Relaxed structures from a DFT study of the gas-phase abstraction Ta((CH3)3CN)(N(CH3)2)3 + H → Ta(CH3C(CH2)(CH3)N)(N(CH3)2)3 + H2

They can include metastable forms and fragments. Learned potentials proposed many of the starting structures.

A free molecule (10 C, 26 H, 4 N and 1 Ta atoms, doublet), relaxed in ωB97X-D3(BJ):
41
pbc="F F F"
Ta 0.218 -0.445 0.004
C -2.057 2.415 -1.423
H -3.024 1.903 -1.468
H -1.551 2.652 -2.365
C -1.271 2.408 -0.139
C -0.227 3.534 -0.143
H 0.368 3.501 0.784
H 0.456 3.416 -0.998
H -0.713 4.521 -0.216
C -2.212 2.561 1.066
H -1.637 2.512 2.003
H -2.955 1.748 1.072
H -2.747 3.524 1.027
N -0.591 1.132 -0.048
C 2.942 1.061 -0.249
H 2.297 1.896 0.052
H 3.775 0.988 0.479
H 3.385 1.305 -1.234
N 2.178 -0.169 -0.301
C 2.98 -1.306 -0.71
H 3.797 -1.517 0.008
H 3.439 -1.146 -1.705
H 2.366 -2.22 -0.789
C -0.373 -3.042 -1.343
H -1.344 -3.57 -1.268
H 0.207 -3.316 -0.445
H 0.165 -3.449 -2.222
N -0.551 -1.605 -1.435
C -1.361 -1.216 -2.572
H -0.891 -1.524 -3.526
H -1.492 -0.125 -2.588
H -2.365 -1.682 -2.532
C -1.048 -0.881 2.826
H -0.536 -0.547 3.75
H -1.678 -0.058 2.467
H -1.707 -1.727 3.101
N -0.096 -1.265 1.803
C 0.777 -2.342 2.231
H 0.212 -3.27 2.45
H 1.521 -2.586 1.454
H 1.346 -2.071 3.142

The reactants' complex (10 C, 28 H, 4 N and 1 Ta atoms, doublet), relaxed in ωB97X-D3(BJ):
43
pbc="F F F"
Ta -0.271 0.029 0.942
C -0.55 2.584 -2.193
H 0.338 3.009 -1.7
H -0.547 2.906 -3.248
H -1.447 2.993 -1.703
C -0.538 1.051 -2.086
C 0.747 0.498 -2.724
H 0.766 -0.6 -2.655
H 1.63 0.888 -2.194
H 0.825 0.781 -3.787
C -1.77 0.478 -2.805
H -2.692 0.854 -2.335
H -1.776 0.758 -3.871
H -1.775 -0.622 -2.739
N -0.597 0.671 -0.699
C 1.418 -2.464 1.82
H 0.406 -2.816 2.078
H 2.02 -2.487 2.751
H 1.867 -3.208 1.128
N 1.37 -1.138 1.25
C 2.685 -0.628 0.915
H 3.345 -0.577 1.804
H 3.195 -1.26 0.159
H 2.608 0.391 0.503
C -2.618 -2.21 0.194
H -3.094 -1.667 -0.644
H -3.056 -1.83 1.125
H -2.825 -3.287 0.066
N -1.205 -1.932 0.165
C -0.484 -2.748 -0.781
H -0.526 -3.808 -0.47
H 0.561 -2.423 -0.842
H -0.954 -2.68 -1.779
C 0.823 1.451 3.318
H 1.832 1.893 3.436
H 0.16 1.922 4.068
H 0.901 0.379 3.563
N 0.321 1.635 1.966
C 0.212 3.036 1.617
H 1.199 3.539 1.665
H -0.465 3.574 2.308
H -0.183 3.141 0.599
H -1.854 -0.08 1.813
